Relaxed surfaces of HfGaO3 (P-31m)

Miller indices refer to the conventional cell with roughly a = 5.3 Å, c = 5.8 Å. A slab's termination, or an adsorbate's site, needn't be the most stable one. Unless it was free, the lattice is the bulk crystal's, which may come from another functional.

A (10-11) slab (6 Ga, 6 Hf and 18 O atoms), relaxed in r2SCAN:
30
Lattice="5.33 0 0 2.665 7.6633 0 0 0 24.9104" pbc="T T F"
O 1.13 2.829 7.599
O 7.086 5.691 7.651
Hf 2.557 4.014 8.23
Ga 5.545 6.187 8.41
O 4.504 4.654 8.593
O 3.543 2.043 8.676
Hf 5.328 2.795 9.179
Ga 2.65 0.623 9.524
O 0.896 1.126 9.991
O 1.755 3.881 10.033
O 3.57 0.286 11.182
O 4.434 2.954 11.193
Ga 2.69 3.58 11.719
Hf 5.33 1.257 11.881
O 3.527 7.049 12.44
O 1.803 2.039 12.47
Hf 2.666 0.168 13.029
Ga 2.64 5.508 13.192
O 4.425 1.139 13.729
O 6.226 6.134 13.717
O 1.769 0.299 14.919
O 3.575 5.207 14.878
Ga 5.345 0.802 15.387
Hf 5.332 6.293 15.731
O 7.117 7.045 16.235
O 6.156 4.434 16.318
Ga 5.115 2.901 16.5
Hf 2.773 5.075 16.681
O 3.574 3.397 17.259
O 4.2 6.259 17.312

A (0001) slab (6 Ga, 6 Hf and 18 O atoms), relaxed in r2SCAN:
30
Lattice="5.33 0 0 -2.665 4.616 0 0 0 30.949" pbc="T T F"
Ga 0 0 7.513
O 3.533 0 8.255
O 0.899 1.557 8.255
O -1.766 3.059 8.255
Hf 2.665 1.539 9.353
Hf 0 3.077 9.353
O 1.765 0 10.435
O -0.882 1.528 10.435
O 1.783 3.088 10.435
Ga 0 0 11.214
Ga 0 0 13.617
O 3.559 0 14.391
O 0.885 1.533 14.391
O -1.78 3.082 14.391
Hf 2.665 1.539 15.474
Hf 0 3.077 15.474
O 1.771 0 16.558
O -0.885 1.533 16.558
O 1.78 3.082 16.558
Ga 0 0 17.332
Ga 0 0 19.735
O 3.565 0 20.514
O 0.882 1.528 20.514
O -1.783 3.088 20.514
Hf 2.665 1.539 21.596
Hf 0 3.077 21.596
O 1.797 0 22.694
O -0.899 1.557 22.694
O 1.766 3.059 22.694
Ga 0 0 23.436

A (10-13) slab (12 Ga, 12 Hf and 36 O atoms), relaxed in r2SCAN with the first 24 atoms held:
60
Lattice="5.33 0 0 2.665 15.1388 0 0 0 25.8586" pbc="T T F"
O 4.445 1.507 10.809
Ga 5.33 3.222 10.898
Ga 2.665 8.415 11.23
O 3.55 10.131 11.319
O 1.78 0.09 11.435
Hf 2.665 11.981 11.686
O 6.224 8.728 11.939
O 7.101 13.826 12.055
Hf 5.33 10.573 12.308
O 3.55 7.326 12.558
O 4.445 12.423 12.674
Ga 5.33 14.139 12.763
Ga 5.33 4.193 13.096
O 6.215 5.909 13.184
O 7.11 11.006 13.3
Hf 5.33 7.758 13.551
O 3.559 4.506 13.804
O 4.436 9.603 13.92
Hf 2.665 6.351 14.173
O 0.885 3.103 14.423
O 1.78 8.201 14.54
Ga 2.665 9.916 14.628
O 3.55 1.686 15.049
Ga 5.33 15.109 14.961
Ga 5.162 2.251 6.968
O 0.884 4.297 7.536
O 3.346 2.366 8.117
O 3.31 6.044 8.072
O 6.07 7.527 8.215
Hf 5.273 5.761 8.474
O 1.007 0.423 8.846
Hf 2.529 4.19 8.809
Ga 2.258 7.229 9.18
O 6.283 14.361 9.348
Hf 2.674 1.175 9.581
O 4.346 4.349 9.773
O 1.444 5.566 9.89
Ga 5.328 12.967 9.895
O 3.544 12.878 10.032
O 1.683 2.848 10.152
Hf 2.722 14.925 10.448
O 6.207 11.543 10.641
O 4.453 6.789 15.217
Hf 2.608 3.406 15.411
O 0.982 0.345 15.707
O 1.786 5.453 15.827
Ga 5.332 5.365 15.963
O 3.886 12.766 15.969
O 6.314 13.983 16.085
Hf 5.322 2.018 16.278
O 4.377 3.971 16.51
Ga 3.072 11.103 16.679
O 1.658 2.77 17.013
Hf 2.801 14.142 17.05
Hf 5.387 12.571 17.384
O 4.59 10.804 17.643
O 4.649 0.827 17.742
O 7.35 12.288 17.787
O 4.446 14.035 18.323
Ga 2.833 0.942 18.891

A (10-12) slab (10 Ga, 10 Hf and 30 O atoms), relaxed in r2SCAN:
50
Lattice="5.33 0 0 0 11.0746 0 0 0 27.8598" pbc="T T F"
O 1.141 1.29 7.51
O 3.565 0.181 8.237
Hf 2.579 2.162 8.51
Ga 2.687 9.562 8.521
O 1.78 3.945 8.577
Hf 0.019 0.692 8.977
O 4.521 2.647 9.103
O 0.894 9.907 9.178
Ga 0.225 4.159 9.428
O 3.569 8.685 10.05
O 1.769 1.412 10.154
O 4.436 0.139 10.927
O 0.873 7.435 10.917
Hf 5.316 9.381 10.966
Ga 5.305 5.794 11.161
Ga 2.701 0.563 11.618
O 3.545 6.156 11.754
Hf 2.654 8.054 11.788
O 1.791 9.938 11.843
O 0.888 4.884 12.599
O 4.437 8.638 12.716
O 3.544 3.594 13.453
Hf 2.665 5.498 13.526
Ga 2.673 1.868 13.646
O 1.767 7.363 13.567
Ga 5.322 7.799 14.214
O 0.898 2.304 14.292
Hf 0 4.169 14.334
O 4.451 6.073 14.406
O 3.558 1.029 15.143
O 1.777 4.783 15.261
O 0.874 10.805 16.017
Hf 0.011 1.613 16.072
O 4.45 3.511 16.106
Ga 5.294 9.104 16.241
Ga 2.69 3.873 16.699
Hf 2.679 0.286 16.893
O 1.792 2.232 16.943
O 3.559 9.528 16.933
O 0.896 8.255 17.706
O 4.426 0.982 17.81
Ga 2.44 5.509 18.432
O 1.771 10.836 18.681
O 3.474 7.02 18.757
Hf 2.646 8.976 18.883
Ga 5.308 0.105 19.338
O 0.885 5.723 19.283
Hf 0.086 7.506 19.35
O 4.43 9.487 19.623
O 1.524 8.378 20.35
